Relaxed structures from a DFT study of interstitial H near the interface of amorphous Al2O3 on amorphous In3GaZn2O8

They can include metastable forms and reference structures, such as a clean host or a free molecule. Learned potentials proposed many of the starting structures, and made any amorphous part.

A periodic cell (Al52Ga10HIn30O158Zn20, charge -1), relaxed in r2SCAN:
271
Lattice="11 0 0 0 11 0 0 0 26.1985" pbc="T T T"
O 0.39 10.124 0.206
In 8.298 3.508 0.325
O 7.543 9.45 0.259
In 2.541 3.738 0.617
O 5.57 7.116 0.618
Zn 3.592 0.359 0.793
Zn 6.932 0.209 0.854
O 9.267 5.183 0.984
Ga 5.735 5.223 1.059
In 3.496 7.446 1.11
In 9.406 9.144 1.124
O 5.963 3.169 1.153
O 1.35 7.764 1.183
O 3.854 5.202 1.417
In 0.117 6.056 1.438
Zn 0.035 2.459 1.606
O 9.167 2.261 1.712
O 3.285 9.687 1.739
O 3.284 2.054 1.919
Zn 1.348 9.754 1.97
O 1.04 3.992 2.279
O 9.429 7.498 2.422
O 5.837 0.11 2.453
O 0.85 0.827 2.572
O 8.835 10.562 2.574
Zn 8.465 5.718 2.682
In 5.32 2.124 2.809
O 6.54 5.613 2.753
O 3.951 7.259 3.17
Zn 4.098 5.179 3.42
Ga 10.315 0.129 3.518
Ga 2.327 1.576 3.482
Zn 8.842 2.751 3.531
O 0.565 6.527 3.615
O 0.219 9.466 3.619
In 4.283 9.476 3.576
O 7.146 1.977 3.955
O 9.43 4.522 4.013
Ga 10.173 7.736 4.132
O 4.7 3.531 4.208
O 6.151 8.927 4.211
In 7.251 10.715 4.182
O 3.545 0.401 4.269
In 0.634 4.446 4.322
Zn 2.312 7.134 4.289
O 10.02 1.534 4.615
In 6.406 6.883 4.564
O 2.643 5.301 4.826
O 1.757 2.6 4.902
O 8.521 7.145 5.023
O 2.935 8.741 5.198
Zn 1.163 9.501 5.365
In 6.29 2.887 5.646
O 8.835 10.188 5.579
O 6.833 5.003 5.686
O 10.834 8.109 5.889
O 6.312 0.509 5.995
Zn 4.274 0.518 6.059
In 8.94 5.005 6.065
In 3.117 3.931 6.229
O 5.123 6.924 6.247
O 0.097 4.865 6.308
In 9.151 1.068 6.494
Zn 1.165 1.618 6.542
O 4.481 2.396 6.622
O 8.111 2.969 6.761
O 1.169 10.684 6.84
In 8.862 8.43 6.861
Zn 0.361 6.588 7.088
In 3.878 8.265 7.116
Zn 5.848 5.502 7.327
O 10.602 2.008 7.538
O 9.338 6.433 7.65
O 4.27 10.298 7.594
O 2.094 2.876 7.756
O 1.786 7.79 7.827
O 7.133 8.744 7.987
In 6.393 10.763 8.013
O 4.142 4.746 8.073
Ga 0.915 9.494 8.194
O 8.323 0.567 8.382
In 3.966 2.547 8.715
O 10.152 9.144 8.707
O 5.918 1.726 8.927
In 7.74 2.795 8.87
O 6.795 4.84 8.921
In 0.356 3.069 9.122
O 4.362 8.022 9.226
Zn 8.618 5.603 9.251
O 9.413 3.863 9.714
Zn 2.205 7.514 9.786
O 1.754 9.646 9.84
O 3.223 1.03 9.923
In 6.53 8.174 9.932
In 3.908 10.076 9.894
In 4.745 5.243 10.055
In 9.225 0.116 10.178
O 6.03 10.218 10.179
Ga 10.106 8.054 10.271
O 10.83 1.372 10.388
O 1.785 3.847 10.403
O 0.428 6.82 10.408
O 8.447 7.197 10.391
Zn 1.488 0.478 10.649
O 4.566 3.27 10.712
Zn 5.912 1.604 10.928
O 7.921 1.701 10.88
O 3.133 6.384 11.057
O 5.955 6.499 11.177
O 9.717 9.509 11.422
Ga 2.932 2.898 11.593
In 9.234 2.96 11.867
In 1.343 5.447 11.889
O 3.637 9.537 12.048
Zn 7.814 6.353 12.124
O 2.086 1.402 12.277
In 4.427 7.496 12.33
O 10.83 4.049 12.444
O 7.926 4.508 12.598
O 5.278 1.235 12.693
O 6.165 8.596 12.7
O 2.897 4.229 12.848
Zn 5.384 10.347 12.87
O 0.564 8.113 13.149
Ga 9.901 8.88 13.186
O 10.017 1.412 13.283
O 8.624 7.546 13.448
Ga 0.838 1.457 13.582
In 2.276 9.339 13.661
O 0.924 5.671 14.089
O 3.334 7.492 14.05
Ga 5.888 2.036 14.204
Al 10.972 4.237 14.175
O 5.678 3.881 14.255
Al 7.529 4.189 14.29
Zn 3.869 4.547 14.365
O 7.699 2.385 14.461
O 1.32 10.969 14.541
In 7.136 8.525 14.57
O 0.941 2.881 14.738
O 9.471 9.878 14.726
O 6.363 10.479 14.669
Al 0.8 7.192 14.921
O 9.436 4.451 15.024
In 9.149 1.038 15.192
H 0.964 8.77 15.261
O 7.288 5.67 15.371
O 10.191 7.212 15.803
O 3.17 9.437 15.77
O 5.25 1.573 15.937
O 4.078 5.761 15.922
Al 8.989 5.926 15.944
Al 3.624 7.643 15.892
O 5.649 7.686 15.956
Al 9.847 8.939 16.23
Al 1.784 10.47 16.239
Al 6.143 0.063 16.291
O 3.005 3.504 16.299
O 1.932 6.831 16.271
Al 5.789 5.862 16.408
Al 1.226 2.604 16.49
O 8.123 8.519 16.602
O 10.383 2.039 16.684
Al 2.378 5.166 16.703
O 7.829 0.399 16.787
O 2.04 1.097 16.888
Al 4.547 2.872 16.957
O 0.199 9.846 17.047
O 0.642 4.266 17.088
O 5.743 4.182 17.254
Al 9.792 3.554 17.418
O 5.529 9.854 17.422
O 8.909 5.141 17.537
Al 6.595 8.3 17.481
O 8.049 2.871 17.851
O 3.866 7.745 17.877
O 6.66 6.419 17.972
Al 7.285 4.449 18.12
Al 7.928 1.211 18.347
Al 4.086 9.408 18.321
O 2.579 10.247 18.294
O 4.206 2.016 18.447
O 2.556 5.278 18.466
Al 2.543 1.113 18.71
Al 0.81 9.633 18.725
O 1.431 2.546 18.855
Al 2.691 6.956 18.925
Al 1.11 4.353 19.087
O 6.481 0.61 19.197
O 10.19 3.481 19.231
O 1.307 7.989 19.159
O 6.859 8.565 19.253
O 9.318 0.886 19.402
O 10.153 9.085 19.377
O 0.043 5.734 19.508
O 0.761 0.202 19.64
Al 10.885 1.844 19.581
Al 7.224 6.833 19.69
O 7.502 4.734 19.886
Al 10.667 7.432 19.945
Al 5.063 1.545 19.953
Al 9.435 5.031 20.011
O 8.924 6.8 20.077
O 4.542 9.376 20.144
Al 6.384 10.006 20.294
Al 9.477 10.367 20.316
O 3.359 0.889 20.414
O 3.423 6.802 20.533
O 5.891 2.852 20.946
O 1.849 4.31 20.905
O 5.926 6.411 20.855
O 7.961 10.222 21.114
O 0.413 1.919 21.331
Al 6.12 4.661 21.293
Al 4.814 7.786 21.275
O 5.56 0.371 21.418
Al 0.931 0.202 21.516
Al 3.782 10.487 21.495
Al 2.949 5.508 21.621
O 2.065 9.838 21.588
O 9.785 4.659 21.727
O 0.16 7.425 21.659
O 10.387 10.428 21.809
O 6.164 8.771 21.981
Al 1.392 3.102 22.1
O 4.367 4.584 22.192
Al 6.437 1.712 22.264
Al 1.706 8.158 22.414
Al 0.154 5.762 22.575
O 3.634 8.281 22.588
O 8.128 2.164 22.696
Al 7.559 9.513 22.672
O 7.166 4.797 22.816
O 1.936 6.319 22.81
Al 8.73 3.896 22.919
O 2.788 2.4 22.986
O 0.701 4.07 23.339
O 3.966 10.899 23.33
O 1.01 0.43 23.485
Al 4.139 3.416 23.511
O 8.983 8.86 23.501
Al 10.45 9.975 23.486
O 5.578 2.38 23.685
O 7.037 10.991 23.651
Al 2.652 0.879 23.907
O 0.753 8.801 23.893
O 10.092 5.953 23.974
O 5.012 6.398 24.083
Al 8.367 1.243 24.244
Al 6.558 5.716 24.235
Al 4.129 7.856 24.212
Al 5.384 10.741 24.386
Al 9.286 7.372 24.492
O 9.801 0.287 24.602
O 9.296 3.471 24.565
O 5.372 9.039 24.831
Al 10.992 4.048 24.933
O 7.573 7.061 24.851
O 4.001 3.392 25.289
Al 0.505 0.693 25.369
O 2.813 8.032 25.358
O 2.333 0.75 25.593
Al 5.666 2.571 25.604
O 6.578 4.558 25.573
O 7.437 1.749 25.663
Al 1.022 8.44 25.66
O 5.166 0.739 25.839
O 0.381 2.436 25.835
Al 6.549 8.162 25.834
O 10.248 7.847 25.88
O 1.045 5.023 25.988

A periodic cell (Al52Ga10HIn30O158Zn20, charge -1), relaxed in r2SCAN:
271
Lattice="11 0 0 0 11 0 0 0 26.1985" pbc="T T T"
O 0.399 10.109 0.215
In 8.298 3.491 0.336
O 7.545 9.428 0.271
In 2.543 3.727 0.615
O 5.569 7.093 0.61
Zn 3.605 0.352 0.8
Zn 6.936 0.192 0.857
O 9.276 5.169 0.982
Ga 5.738 5.205 1.063
In 3.503 7.433 1.119
In 9.41 9.133 1.137
O 5.972 3.159 1.16
O 1.36 7.753 1.197
O 3.858 5.19 1.42
In 0.127 6.045 1.458
Zn 0.04 2.465 1.61
O 9.174 2.25 1.72
O 3.296 9.679 1.74
O 3.297 2.055 1.915
Zn 1.36 9.745 1.975
O 1.046 3.993 2.287
O 9.439 7.484 2.43
O 5.842 0.103 2.454
O 0.862 0.822 2.561
O 8.84 10.557 2.571
O 6.55 5.608 2.75
Zn 8.474 5.707 2.683
In 5.325 2.116 2.817
O 3.968 7.257 3.175
Zn 4.109 5.181 3.422
Ga 10.325 0.128 3.505
Ga 2.335 1.576 3.469
Zn 8.854 2.754 3.537
O 0.581 6.531 3.628
O 0.225 9.464 3.616
In 4.304 9.483 3.57
O 7.156 1.978 3.947
O 9.443 4.524 4.019
Ga 10.183 7.733 4.138
O 4.714 3.536 4.208
O 6.169 8.926 4.202
In 7.267 10.714 4.178
O 3.566 0.414 4.257
In 0.649 4.448 4.33
Zn 2.331 7.14 4.298
O 10.033 1.53 4.602
In 6.422 6.885 4.561
O 2.66 5.307 4.832
O 1.775 2.606 4.883
O 8.535 7.15 5.03
O 2.949 8.761 5.189
Zn 1.17 9.506 5.362
In 6.311 2.901 5.637
O 8.849 10.187 5.577
O 6.851 5.015 5.683
O 10.846 8.119 5.893
Zn 4.293 0.542 6.045
O 6.329 0.507 5.979
In 8.961 5.006 6.077
In 3.143 3.928 6.222
O 5.138 6.943 6.247
O 0.116 4.882 6.308
In 9.171 1.065 6.484
Zn 1.179 1.616 6.508
O 4.515 2.406 6.619
O 8.123 2.969 6.746
O 1.155 10.691 6.835
In 8.879 8.433 6.86
Zn 0.386 6.599 7.087
In 3.899 8.301 7.102
Zn 5.859 5.512 7.317
O 10.611 2.078 7.461
O 4.283 10.34 7.595
O 2.126 2.841 7.724
O 9.362 6.446 7.657
O 1.806 7.809 7.811
O 7.142 8.763 7.962
In 6.425 10.79 7.996
O 4.172 4.742 8.075
Ga 0.93 9.505 8.197
O 8.365 0.567 8.383
In 3.985 2.567 8.716
O 10.17 9.175 8.742
O 5.949 1.737 8.898
In 7.78 2.792 8.859
O 6.833 4.851 8.903
In 0.375 3.015 9.105
O 4.372 8.081 9.21
Zn 8.652 5.61 9.264
O 9.444 3.858 9.691
Zn 2.305 7.533 9.757
O 1.813 9.662 9.816
In 6.557 8.201 9.9
In 3.949 10.125 9.873
O 3.276 1.087 10.012
In 4.858 5.205 10.059
In 9.265 0.091 10.191
O 6.071 10.245 10.176
O 10.893 1.299 10.292
O 1.904 3.718 10.321
Ga 10.161 8.068 10.292
O 0.52 6.886 10.422
O 8.498 7.237 10.377
Zn 1.518 0.431 10.689
O 4.661 3.255 10.716
Zn 5.96 1.605 10.913
O 7.955 1.675 10.871
O 3.219 6.335 10.993
O 5.996 6.556 11.128
O 9.895 9.519 11.494
Ga 3.035 2.763 11.581
In 1.424 5.304 11.681
In 9.162 2.999 11.908
O 3.656 9.555 12.017
Zn 7.841 6.424 12.112
O 2.081 1.342 12.318
O 10.882 3.932 12.342
In 4.447 7.508 12.284
O 7.737 4.533 12.398
O 5.206 1.238 12.653
O 6.203 8.6 12.676
O 2.913 4.133 12.808
Zn 5.435 10.354 12.828
O 9.986 1.394 13.246
Ga 9.907 8.997 13.298
O 8.666 7.613 13.426
Ga 0.789 1.55 13.567
O 0.831 5.893 13.587
In 2.398 9.481 13.701
O 0.573 8.463 13.866
O 3.438 7.587 14.033
Al 7.44 4.243 14.139
Al 10.944 4.423 14.061
Ga 5.791 2.068 14.162
O 5.608 3.918 14.233
O 7.605 2.397 14.297
Zn 3.793 4.566 14.357
O 1.324 0.082 14.6
O 9.233 4.447 14.59
In 7.108 8.503 14.583
O 0.902 3.035 14.674
O 6.263 10.445 14.668
O 9.343 9.997 14.778
Al 0.599 6.973 14.939
In 9.052 1.133 15.137
O 7.277 5.742 15.28
H 10.97 5.366 15.577
Al 9.105 5.818 15.759
O 10.039 7.377 15.807
O 2.957 9.393 15.791
O 5.188 1.58 15.9
O 4.047 5.782 15.938
Al 3.583 7.637 15.869
O 5.589 7.705 15.973
O 1.866 6.803 16.157
Al 6.092 0.068 16.277
O 2.998 3.532 16.255
Al 9.68 9.053 16.284
Al 1.729 10.582 16.29
Al 1.179 2.656 16.381
Al 5.8 5.876 16.35
O 10.342 2.09 16.59
O 7.98 8.698 16.639
Al 2.376 5.173 16.744
O 7.757 0.478 16.762
O 1.982 1.203 16.949
Al 4.546 2.902 16.926
O 0.201 9.796 16.985
O 5.767 4.189 17.184
O 0.702 4.15 17.282
O 8.927 5.05 17.356
O 5.424 9.889 17.423
Al 9.796 3.49 17.531
Al 6.5 8.318 17.492
O 8.036 2.861 17.92
O 6.678 6.409 17.939
O 3.788 7.777 17.879
Al 7.305 4.469 18.06
O 2.517 10.314 18.295
Al 7.889 1.198 18.363
O 4.22 2.074 18.445
Al 4.015 9.434 18.364
O 2.564 5.3 18.497
Al 2.577 1.19 18.729
Al 0.768 9.621 18.715
Al 2.689 6.964 18.984
O 1.435 2.5 19.107
Al 1.131 4.322 19.143
O 6.454 0.576 19.203
O 1.297 7.992 19.175
O 10.15 3.443 19.32
O 6.788 8.54 19.257
O 10.109 9.044 19.331
O 9.285 0.873 19.406
O 0.023 5.705 19.514
O 0.624 0.116 19.741
Al 10.859 1.817 19.7
Al 7.214 6.812 19.67
O 7.509 4.751 19.848
Al 10.654 7.409 19.948
Al 5.077 1.541 19.951
Al 9.427 5.018 20.074
O 8.913 6.789 20.096
O 4.507 9.367 20.165
Al 6.376 9.988 20.309
Al 9.517 10.35 20.314
O 3.394 0.871 20.393
O 3.417 6.796 20.577
O 5.913 2.841 20.945
O 5.919 6.394 20.851
O 1.826 4.335 20.965
O 7.975 10.181 21.092
Al 6.121 4.65 21.288
Al 4.819 7.777 21.294
O 5.568 0.36 21.434
O 0.356 1.877 21.448
Al 3.779 10.485 21.513
Al 0.881 0.157 21.599
O 2.065 9.842 21.628
Al 2.954 5.506 21.677
O 0.179 7.395 21.66
O 9.785 4.654 21.776
O 10.349 10.36 21.869
O 6.167 8.764 21.98
Al 1.382 3.082 22.128
O 4.368 4.556 22.2
Al 6.446 1.698 22.268
Al 1.712 8.151 22.439
Al 0.18 5.748 22.607
O 3.64 8.284 22.604
O 8.135 2.141 22.709
Al 7.577 9.493 22.662
O 7.165 4.779 22.812
Al 8.722 3.868 22.941
O 1.952 6.326 22.864
O 2.786 2.364 22.986
O 3.971 10.889 23.347
O 0.724 4.065 23.371
O 1.005 0.39 23.535
Al 4.139 3.38 23.512
O 8.964 8.815 23.536
Al 10.424 9.926 23.547
O 5.585 2.358 23.687
O 7.051 10.965 23.653
Al 2.651 0.856 23.933
O 0.745 8.767 23.914
O 10.132 5.932 24.022
O 5.016 6.39 24.063
Al 6.551 5.691 24.235
Al 4.134 7.847 24.224
Al 8.364 1.212 24.255
Al 5.396 10.725 24.39
Al 9.287 7.333 24.528
O 9.791 0.261 24.638
O 9.292 3.47 24.581
O 5.384 9.023 24.836
Al 10.981 4.074 24.95
O 7.576 7.016 24.875
O 4.002 3.372 25.288
Al 0.504 0.688 25.392
O 2.823 8.028 25.372
O 2.334 0.758 25.619
Al 5.673 2.563 25.608
O 6.567 4.526 25.564
O 7.44 1.733 25.67
Al 1.029 8.421 25.678
O 5.175 0.725 25.841
O 0.376 2.439 25.843
Al 6.556 8.141 25.839
O 10.25 7.836 25.902
O 1.057 5.026 26.005

A periodic cell (Al52Ga10HIn30O158Zn20, net moment 1 μB), relaxed in r2SCAN:
271
Lattice="11 0 0 0 11 0 0 0 26.1985" pbc="T T T"
O 0.342 10.076 0.216
O 7.541 9.478 0.253
In 8.244 3.524 0.405
In 2.555 3.748 0.65
O 5.544 7.165 0.631
Zn 6.942 0.242 0.824
Zn 3.606 0.341 0.788
O 9.227 5.19 1.017
Ga 5.732 5.274 1.057
In 3.469 7.457 1.109
In 9.397 9.114 1.092
O 5.978 3.198 1.159
O 1.318 7.737 1.166
O 3.854 5.221 1.423
In 0.093 6.034 1.432
Zn 0.048 2.425 1.635
O 9.18 2.244 1.718
O 3.277 9.675 1.746
O 3.296 2.041 1.919
Zn 1.341 9.722 1.966
O 1.039 3.982 2.277
O 5.851 0.116 2.436
O 9.446 7.496 2.419
O 0.865 0.795 2.568
O 8.853 10.528 2.576
Zn 8.46 5.733 2.725
In 5.335 2.126 2.801
O 6.527 5.637 2.764
O 3.934 7.263 3.173
Zn 4.125 5.191 3.427
Ga 10.327 0.097 3.515
Ga 2.341 1.546 3.476
Zn 8.868 2.735 3.542
O 0.571 6.515 3.624
O 0.244 9.444 3.637
In 4.284 9.456 3.58
O 7.163 1.972 3.948
O 9.441 4.511 4.022
Ga 10.194 7.738 4.131
O 4.713 3.529 4.21
O 6.156 8.923 4.21
In 7.265 10.702 4.155
O 3.548 0.374 4.279
In 0.65 4.438 4.324
Zn 2.313 7.125 4.302
O 10.046 1.509 4.61
In 6.418 6.889 4.585
O 2.658 5.292 4.833
O 1.773 2.583 4.888
O 8.542 7.133 5.022
O 2.95 8.721 5.229
Zn 1.183 9.493 5.379
In 6.314 2.882 5.636
O 8.847 10.163 5.574
O 6.852 4.999 5.693
O 10.851 8.101 5.908
O 6.337 0.488 5.984
Zn 4.304 0.508 6.053
In 8.962 4.995 6.072
In 3.145 3.896 6.203
O 0.114 4.844 6.316
O 5.154 6.933 6.28
In 9.164 1.044 6.476
Zn 1.181 1.59 6.517
O 4.516 2.38 6.619
O 8.136 2.952 6.748
In 8.88 8.413 6.858
O 1.194 10.659 6.864
Zn 0.392 6.569 7.076
In 3.887 8.262 7.135
Zn 5.862 5.482 7.329
O 10.622 1.972 7.523
O 4.29 10.308 7.617
O 2.124 2.836 7.732
O 9.367 6.429 7.663
O 1.791 7.761 7.871
O 7.161 8.736 7.996
In 6.426 10.756 7.999
O 4.172 4.721 8.086
Ga 0.936 9.471 8.215
O 8.357 0.544 8.375
In 3.993 2.549 8.709
O 10.179 9.154 8.787
O 5.945 1.708 8.908
In 7.78 2.766 8.851
O 6.833 4.818 8.921
In 0.385 3.016 9.1
Zn 8.645 5.591 9.257
O 4.365 8.041 9.251
O 9.448 3.841 9.697
Zn 2.292 7.5 9.817
O 1.81 9.655 9.841
In 6.562 8.171 9.93
In 3.946 10.118 9.873
O 3.247 1.089 10.02
In 4.839 5.191 10.064
In 9.273 0.057 10.157
O 6.069 10.217 10.194
Ga 10.165 8.04 10.335
O 10.844 1.346 10.391
O 1.857 3.714 10.382
O 8.507 7.197 10.406
O 0.537 6.887 10.597
Zn 1.479 0.428 10.675
O 4.647 3.238 10.723
Zn 5.965 1.619 10.918
O 7.957 1.649 10.866
O 3.212 6.299 11.057
O 6.016 6.498 11.164
O 9.858 9.509 11.507
Ga 3.015 2.713 11.565
In 9.242 2.927 11.841
In 1.446 5.284 11.822
O 3.724 9.537 12.003
Zn 7.876 6.364 12.132
O 2.096 1.265 12.335
In 4.476 7.48 12.302
O 10.853 3.987 12.399
O 7.94 4.503 12.565
O 5.291 1.23 12.681
O 6.232 8.58 12.674
O 2.906 4.051 12.841
Zn 5.514 10.351 12.783
O 10.006 1.389 13.299
Ga 9.916 8.96 13.289
O 8.685 7.568 13.466
Ga 0.823 1.433 13.608
In 2.456 9.501 13.645
O 0.633 8.389 13.683
O 0.927 5.651 13.982
O 3.379 7.546 14.006
Al 10.957 4.219 14.123
Ga 5.876 2.043 14.2
O 5.667 3.889 14.23
Al 7.515 4.201 14.253
Zn 3.831 4.473 14.368
O 7.687 2.401 14.461
In 7.129 8.513 14.571
O 1.296 10.954 14.6
O 0.924 2.884 14.731
O 6.349 10.465 14.669
O 9.407 9.909 14.819
Al 0.776 7.091 14.886
O 9.429 4.497 14.967
In 9.13 1.066 15.211
O 7.26 5.701 15.318
O 10.195 7.245 15.741
O 3.058 9.4 15.725
O 5.229 1.573 15.929
O 4.033 5.776 15.893
Al 8.957 5.96 15.894
Al 3.627 7.647 15.851
O 5.611 7.689 15.934
O 1.899 6.896 16.206
Al 6.136 0.068 16.29
O 2.994 3.534 16.285
Al 9.772 8.933 16.303
Al 1.809 10.53 16.29
Al 5.758 5.858 16.372
Al 1.212 2.652 16.491
O 8.081 8.447 16.613
O 10.375 2.071 16.686
Al 2.358 5.206 16.689
O 7.818 0.398 16.799
O 2.036 1.155 16.897
Al 4.527 2.875 16.955
O 0.631 4.325 17.04
O 0.274 9.716 16.958
O 5.725 4.189 17.209
Al 9.766 3.585 17.402
O 5.489 9.852 17.394
O 8.873 5.165 17.481
Al 6.533 8.281 17.483
O 8.026 2.895 17.832
H 10.369 7.185 17.852
O 3.836 7.765 17.861
O 6.607 6.417 17.957
Al 7.254 4.473 18.101
O 2.578 10.274 18.228
Al 7.902 1.239 18.35
Al 4.075 9.419 18.346
O 2.529 5.328 18.445
O 4.192 2.051 18.46
Al 2.524 1.155 18.728
Al 0.818 9.646 18.703
O 1.417 2.602 18.831
Al 2.697 6.984 18.959
Al 1.102 4.392 19.094
O 6.452 0.626 19.173
O 10.176 3.52 19.193
O 1.325 8.031 19.199
O 6.81 8.568 19.244
O 10.15 9.147 19.341
O 9.31 0.921 19.385
O 0.033 5.767 19.496
O 0.78 0.245 19.579
Al 10.872 1.884 19.558
Al 7.193 6.835 19.688
O 7.485 4.769 19.862
Al 10.638 7.472 19.921
Al 5.058 1.578 19.974
Al 9.413 5.057 19.985
O 8.902 6.829 20.053
O 4.51 9.393 20.143
Al 6.357 10.025 20.29
Al 9.453 10.406 20.301
O 3.334 0.917 20.414
O 3.418 6.805 20.555
O 1.83 4.338 20.912
O 5.913 6.425 20.871
O 5.895 2.87 20.971
O 7.939 10.248 21.087
O 0.412 1.94 21.299
Al 6.114 4.672 21.321
Al 4.803 7.8 21.302
O 5.545 0.4 21.397
Al 0.928 0.228 21.491
Al 3.77 10.516 21.492
O 0.117 7.46 21.643
O 2.05 9.858 21.564
O 9.812 4.652 21.659
Al 2.924 5.529 21.656
O 10.378 10.46 21.777
O 6.14 8.815 21.978
Al 1.356 3.128 22.104
O 4.344 4.605 22.216
Al 6.479 1.711 22.306
Al 1.669 8.185 22.4
Al 0.085 5.785 22.545
O 3.598 8.298 22.589
O 8.143 2.298 22.699
Al 7.525 9.594 22.67
O 7.157 4.871 22.834
O 1.864 6.335 22.814
O 2.746 2.434 23.014
Al 8.785 4.09 22.987
O 3.958 10.933 23.309
O 0.628 4.077 23.351
O 0.997 0.448 23.459
Al 4.122 3.425 23.523
O 8.944 8.914 23.489
Al 10.415 10.013 23.46
O 7.008 0.098 23.588
O 5.564 2.407 23.695
O 9.802 5.905 23.797
Al 2.634 0.884 23.9
O 0.715 8.827 23.876
O 4.964 6.442 24.092
Al 6.514 5.769 24.242
Al 4.103 7.913 24.218
Al 8.501 1.491 24.269
Al 9.208 7.392 24.438
Al 5.385 10.806 24.364
O 9.805 0.331 24.596
O 9.316 3.368 24.609
O 5.348 9.101 24.828
O 7.513 7.12 24.855
Al 0.042 3.871 24.977
O 3.983 3.399 25.306
Al 0.513 0.622 25.376
O 2.78 8.051 25.356
O 2.333 0.638 25.578
Al 5.66 2.593 25.602
O 6.563 4.608 25.58
Al 0.988 8.417 25.637
O 7.434 1.79 25.667
O 5.165 0.771 25.841
O 10.228 7.783 25.816
Al 6.511 8.217 25.841
O 0.439 2.349 25.872
O 0.998 4.97 25.98
